Relaxed structures: P63/mmc Zr(10-10) on Pnna GeAsSe(001)

3 cells of Zr(10-10) on 1 of GeAsSe(001), with [0001] along [100]; the film is strained by +4.9% and −0.9% in the plane and −1.9% along its normal. The learned potential PET-MAD placed the film on the substrate, for up to three pairs of terminations. DFT then relaxed up to 6 Å on each side of the interface, with the rest of the substrate held and the rest of the film rigid, and the same atoms of each slab alone.

The strained slab of P63/mmc Zr(10-10) alone (Zr30), relaxed in r2SCAN+rVV10:
30
Lattice="5.0911 0 0 0 10.1889 0 0 0 25.6" pbc="T T F"
Zr 3.805 2.502 7.012
Zr 3.805 5.874 6.999
Zr 3.805 9.249 7.008
Zr 1.258 0.779 7.764
Zr 1.258 4.188 7.755
Zr 1.258 7.562 7.755
Zr 3.803 0.781 9.673
Zr 3.803 4.188 9.675
Zr 3.802 7.567 9.675
Zr 1.256 2.481 10.428
Zr 1.256 5.877 10.441
Zr 1.256 9.275 10.431
Zr 3.803 2.48 12.387
Zr 3.803 5.876 12.387
Zr 3.803 9.273 12.387
Zr 1.256 0.786 13.223
Zr 1.256 4.182 13.223
Zr 1.256 7.578 13.223
Zr 3.8 0.776 15.17
Zr 3.8 4.173 15.17
Zr 3.8 7.569 15.17
Zr 1.254 2.477 15.898
Zr 1.254 5.873 15.898
Zr 1.254 9.269 15.898
Zr 3.808 2.466 17.793
Zr 3.808 5.863 17.793
Zr 3.808 9.259 17.793
Zr 1.266 0.773 18.442
Zr 1.266 4.17 18.442
Zr 1.266 7.566 18.442
